Relaxed structures: P-3m1 Sc2C(01-11) on Imma SiB3(010)

5 cells of Sc2C(01-11) on 2 of SiB3(010), with [5-4-13] along [101]; the film is strained by +0.6% and −2.1% in the plane and +0.8% along its normal. The learned potential PET-MAD placed the film on the substrate, for up to three pairs of terminations. DFT then relaxed up to 6 Å on each side of the interface, with the rest of the substrate held and the rest of the film rigid, and the same atoms of each slab alone.

The interface (192 B, 25 C, 50 Sc and 64 Si atoms), relaxed in r2SCAN+rVV10:
331
Lattice="6.1996 8.3524 0 -6.1996 8.3524 0 0 0 50.4" pbc="T T F"
Si -0.181 2.188 6.839
Si -0.181 10.54 6.839
Si -2.472 10.565 7.244
Si 3.727 10.565 7.244
Si -0.002 0.407 8.234
Si -0.002 8.759 8.234
Si -3.119 12.496 8.193
Si 3.08 12.496 8.193
B -0.043 3.218 8.722
B -3.057 9.278 8.727
B 3.143 9.278 8.727
B -0.043 11.571 8.722
B -0.047 4.951 8.891
B -3.07 7.538 8.858
B 3.129 7.538 8.858
B -0.047 13.303 8.891
B 1.396 4.169 9.203
B -4.505 8.381 9.197
B 1.695 8.381 9.197
B 1.396 12.522 9.203
B -1.46 4.168 9.305
B -1.655 8.35 9.303
B 4.545 8.35 9.303
B -1.46 12.52 9.305
B 0.97 2.712 10.144
B 0.944 5.649 10.115
B -4.083 6.888 10.104
B 2.117 6.888 10.104
B -4.063 9.818 10.146
B 2.136 9.818 10.146
B 0.97 11.064 10.144
B 0.944 14.002 10.115
B -0.97 2.706 10.224
B -0.961 5.648 10.18
B -2.141 6.876 10.171
B 4.059 6.876 10.171
B -2.129 9.809 10.208
B 4.071 9.809 10.208
B -0.97 11.059 10.224
B -0.961 14 10.18
B 1.428 4.192 11.021
B -4.536 8.346 11.015
B 1.664 8.346 11.015
B 1.428 12.545 11.021
B -1.388 4.184 11.11
B -1.724 8.328 11.105
B 4.476 8.328 11.105
B -1.388 12.536 11.11
B 0.03 3.274 11.569
B 0.025 5.107 11.571
B -3.14 7.417 11.559
B 3.06 7.417 11.559
B -3.132 9.249 11.569
B 3.067 9.249 11.569
B 0.03 11.626 11.569
B 0.025 13.459 11.571
Si -3.085 4.177 12.101
Si -0.023 8.349 12.097
Si 6.176 8.349 12.097
Si -3.085 12.529 12.101
Si 0.394 2.24 13.284
Si 0.394 6.112 13.284
Si -3.494 6.417 13.284
Si 2.706 6.417 13.284
Si -3.494 10.288 13.284
Si 2.706 10.288 13.284
Si 0.394 10.593 13.284
Si 0.394 14.465 13.284
Si -3.084 4.176 14.48
Si -0.016 8.352 14.48
Si 6.184 8.352 14.48
Si -3.084 12.529 14.48
B 0.016 3.25 15.005
B 0.016 5.103 15.005
B -3.116 7.426 15.005
B 3.084 7.426 15.005
B -3.116 9.279 15.005
B 3.084 9.279 15.005
B 0.016 11.602 15.005
B 0.016 13.455 15.005
B -1.388 4.176 15.485
B -1.712 8.352 15.485
B 4.488 8.352 15.485
B -1.388 12.529 15.485
B 1.419 4.176 15.55
B -4.519 8.352 15.55
B 1.681 8.352 15.55
B 1.419 12.529 15.55
B -0.963 2.713 16.399
B 0.962 2.713 16.439
B -0.962 5.639 16.399
B 0.962 5.639 16.439
B -4.062 6.89 16.439
B -2.137 6.89 16.399
B 2.137 6.89 16.439
B 4.062 6.89 16.399
B -4.062 9.815 16.439
B -2.137 9.815 16.399
B 2.137 9.815 16.439
B 4.062 9.815 16.399
B -0.963 11.066 16.399
B 0.963 11.066 16.439
B -0.963 13.992 16.399
B 0.963 13.992 16.439
B -1.419 4.176 17.288
B -1.681 8.352 17.288
B 4.519 8.352 17.288
B -1.419 12.529 17.288
B 1.388 4.176 17.354
B -4.488 8.352 17.354
B 1.712 8.352 17.354
B 1.388 12.529 17.354
B -0.016 3.25 17.834
B -0.016 5.103 17.834
B -3.084 7.426 17.834
B 3.116 7.426 17.834
B -3.084 9.279 17.834
B 3.116 9.279 17.834
B -0.016 11.602 17.834
B -0.016 13.455 17.834
Si 3.084 4.176 18.359
Si -6.184 8.352 18.359
Si 0.016 8.352 18.359
Si 3.084 12.529 18.359
Si -0.394 2.24 19.555
Si -0.394 6.112 19.555
Si -2.706 6.417 19.555
Si 3.494 6.416 19.555
Si -2.706 10.288 19.555
Si 3.494 10.288 19.555
Si -0.394 10.593 19.555
Si -0.394 14.465 19.555
Si 3.084 4.176 20.751
Si -6.184 8.352 20.751
Si 0.016 8.352 20.751
Si 3.084 12.529 20.751
B -0.016 3.25 21.276
B -0.016 5.103 21.276
B -3.084 7.426 21.276
B 3.116 7.426 21.276
B -3.084 9.279 21.276
B 3.116 9.279 21.276
B -0.016 11.602 21.276
B -0.016 13.455 21.276
B -1.419 4.176 21.822
B 1.388 4.176 21.756
B -4.488 8.352 21.756
B -1.681 8.352 21.822
B 1.712 8.352 21.756
B 4.519 8.352 21.822
B -1.419 12.529 21.822
B 1.388 12.529 21.756
B -0.963 2.713 22.71
B 0.962 2.713 22.671
B -0.962 5.639 22.71
B 0.962 5.639 22.671
B -4.062 6.89 22.671
B -2.137 6.89 22.71
B 2.137 6.89 22.671
B 4.062 6.89 22.71
B -4.062 9.815 22.671
B -2.137 9.815 22.71
B 2.137 9.815 22.671
B 4.062 9.815 22.71
B -0.963 11.066 22.71
B 0.963 11.066 22.671
B -0.963 13.992 22.71
B 0.963 13.992 22.671
B -1.388 4.176 23.625
B 1.419 4.176 23.559
B -4.519 8.352 23.559
B -1.712 8.352 23.625
B 1.681 8.352 23.559
B 4.488 8.352 23.625
B -1.388 12.529 23.625
B 1.419 12.529 23.559
B 0.016 3.25 24.105
B 0.016 5.103 24.105
B -3.116 7.426 24.105
B 3.084 7.426 24.105
B -3.116 9.279 24.105
B 3.084 9.279 24.105
B 0.016 11.602 24.105
B 0.016 13.455 24.105
Si -3.084 4.176 24.63
Si -0.016 8.352 24.63
Si 6.184 8.352 24.63
Si -3.084 12.529 24.63
Si 0.394 2.24 25.826
Si 0.394 6.112 25.826
Si -3.494 6.417 25.826
Si 2.706 6.417 25.826
Si -3.494 10.288 25.826
Si 2.706 10.288 25.826
Si 0.394 10.593 25.826
Si 0.394 14.465 25.826
Si -0.059 8.334 27.043
Si 6.158 8.383 27.027
Si -3.056 12.536 27.011
Si 3.086 12.518 27.014
B 0.036 3.27 27.454
B 0.02 5.116 27.537
B 2.992 9.271 27.534
B 0.018 13.451 27.548
B -3.138 7.428 27.596
B 3.038 7.427 27.593
B -3.098 9.277 27.589
B 0.002 11.58 27.602
B -1.385 4.156 27.93
B 1.439 4.176 28.031
B 4.439 8.399 28.014
B -1.717 8.344 28.118
B -4.545 8.386 28.122
B 1.611 8.355 28.126
B -1.388 12.525 28.06
B 1.407 12.51 28.137
B -0.98 2.66 28.739
B 1.008 2.68 28.828
B 3.969 9.863 28.836
B -1.01 5.555 28.936
B -0.962 14.029 28.924
B 0.968 5.578 29.003
B -4.139 6.935 29
B -2.179 6.865 29.007
B 2.095 6.912 29.043
B 4.095 6.972 28.976
B -4.014 9.83 28.987
B -2.133 9.818 29.034
B 2.05 9.84 28.986
B -0.97 11.077 29.03
B 0.959 14.003 28.955
B 0.883 11.073 29.076
B -1.457 3.986 29.699
B 1.424 4.045 29.837
B 4.509 8.553 29.829
B -1.433 12.566 29.823
B 1.392 12.543 29.931
B -1.708 8.352 29.951
B 1.651 8.4 29.962
B -4.571 8.465 29.965
B -0.028 3.033 30.181
B -0.044 4.81 30.242
B -0.011 13.518 30.329
B -3.182 7.487 30.395
B 3.127 7.592 30.357
B 3.088 9.384 30.361
B -3.111 9.287 30.515
B -0.082 11.759 30.637
Si 3.142 12.101 30.899
Si -0.137 0.973 30.983
Si -3.007 12.403 31.006
Si -0.054 8.019 31.17
Si -2.851 6.043 31.737
Si -0.442 14.934 31.661
Si -0.514 5.768 31.762
Si 3.398 6.314 31.811
Sc 1.499 9.992 32.215
Sc 1.13 3.273 32.343
C -0.162 11.463 32.355
Sc 1.311 13.066 32.536
Sc -4.569 8.115 32.612
Sc -1.692 9.977 32.815
C -0.044 1.412 32.923
C 0.005 8.477 33.08
Sc -1.706 3.28 33.436
C -0.096 5.017 33.373
Sc 1.427 6.71 33.39
Sc 4.672 8.184 33.442
C 0.148 14.741 33.377
Sc -1.611 13.153 33.483
Sc -1.614 6.844 33.815
Sc 0.219 1.539 35.217
Sc 0.198 11.566 35.246
Sc 0.208 8.489 35.346
Sc 0.187 4.902 35.507
Sc 0.281 14.889 35.468
C -1.331 3.212 35.652
C 4.939 8.257 35.701
C -1.315 10.034 35.687
C -1.276 13.224 35.721
C -1.281 6.669 35.867
Sc 3.388 9.912 36.031
Sc -2.82 4.931 36.109
Sc 3.434 6.589 36.077
Sc -2.837 8.365 36.109
Sc -2.817 11.623 36.057
Sc -1.002 3.268 38.004
Sc -1.002 6.609 38.004
Sc 5.197 8.28 38.004
Sc -1.002 9.95 38.004
Sc -1.002 13.291 38.004
C -2.522 4.946 38.315
C 3.678 6.617 38.315
C -2.522 8.287 38.315
C 3.678 9.957 38.315
C -2.522 11.628 38.315
Sc 2.155 4.947 38.626
Sc -4.045 6.618 38.626
Sc 2.155 8.288 38.626
Sc -4.045 9.959 38.626
Sc 2.155 11.629 38.626
Sc -2.289 4.946 40.59
Sc 3.911 6.617 40.59
Sc -2.289 8.287 40.59
Sc 3.911 9.958 40.59
Sc -2.289 11.628 40.59
C 2.394 4.948 40.872
C -3.805 6.619 40.872
C 2.394 8.289 40.872
C -3.805 9.96 40.872
C 2.394 11.63 40.872
Sc 0.852 3.276 41.112
Sc 0.852 6.617 41.112
Sc -5.347 8.288 41.112
Sc 0.852 9.958 41.112
Sc 0.852 13.299 41.112
Sc 2.522 4.944 43.109
Sc -3.678 6.615 43.109
Sc 2.522 8.285 43.109
Sc -3.678 9.956 43.109
Sc 2.522 11.626 43.109
C 0.98 3.275 43.34
C 0.98 6.616 43.34
C -5.22 8.287 43.34
C 0.98 9.957 43.34
C 0.98 13.298 43.34
Sc -0.395 1.602 43.65
Sc -0.395 4.943 43.65
Sc -0.395 8.284 43.65
Sc -0.395 11.625 43.65
Sc -0.395 14.966 43.65

The strained slab of P-3m1 Sc2C(01-11) alone (25 C and 50 Sc atoms), relaxed in r2SCAN+rVV10:
75
Lattice="6.1996 8.3524 0 -6.1996 8.3524 0 0 0 24" pbc="T T F"
Sc 1.461 3.237 6.665
Sc 1.461 6.578 6.664
Sc -4.738 8.248 6.665
Sc 1.462 9.919 6.665
Sc 1.461 13.26 6.665
C 0.075 1.567 6.964
C 0.075 4.908 6.963
C 0.075 8.249 6.964
C 0.076 11.59 6.964
C 0.076 14.931 6.964
Sc -1.487 3.239 7.178
Sc -1.487 6.58 7.178
Sc 4.713 8.25 7.178
Sc -1.487 9.921 7.178
Sc -1.487 13.262 7.178
Sc 0.207 1.568 9.18
Sc 0.206 4.909 9.179
Sc 0.207 8.25 9.179
Sc 0.207 11.591 9.18
Sc 0.207 14.932 9.179
C -1.309 3.239 9.422
C -1.309 6.58 9.422
C 4.891 8.251 9.422
C -1.309 9.921 9.422
C -1.309 13.262 9.422
Sc -2.838 4.911 9.726
Sc 3.362 6.582 9.726
Sc -2.838 8.252 9.726
Sc 3.362 9.923 9.726
Sc -2.838 11.593 9.726
Sc -1.077 3.239 11.684
Sc -1.077 6.58 11.684
Sc 5.123 8.25 11.684
Sc -1.077 9.921 11.684
Sc -1.077 13.262 11.684
C -2.596 4.917 11.994
C 3.603 6.587 11.994
C -2.596 8.258 11.994
C 3.603 9.928 11.994
C -2.596 11.598 11.994
Sc 2.08 4.918 12.306
Sc -4.119 6.588 12.306
Sc 2.08 8.258 12.306
Sc -4.119 9.929 12.306
Sc 2.08 11.599 12.306
Sc -2.363 4.917 14.27
Sc 3.836 6.587 14.27
Sc -2.363 8.258 14.27
Sc 3.836 9.928 14.27
Sc -2.363 11.598 14.27
C 2.32 4.919 14.552
C -3.88 6.589 14.552
C 2.32 8.26 14.552
C -3.88 9.93 14.552
C 2.32 11.601 14.552
Sc 0.777 3.247 14.792
Sc 0.777 6.588 14.792
Sc -5.422 8.258 14.792
Sc 0.777 9.929 14.792
Sc 0.777 13.27 14.792
Sc 2.447 4.915 16.788
Sc -3.752 6.585 16.788
Sc 2.447 8.256 16.788
Sc -3.753 9.926 16.788
Sc 2.447 11.597 16.788
C 0.905 3.245 17.02
C 0.905 6.587 17.02
C -5.294 8.257 17.02
C 0.905 9.928 17.02
C 0.905 13.268 17.02
Sc -0.47 1.572 17.33
Sc -0.47 4.913 17.33
Sc -0.47 8.254 17.33
Sc -0.47 11.595 17.33
Sc -0.47 14.936 17.33
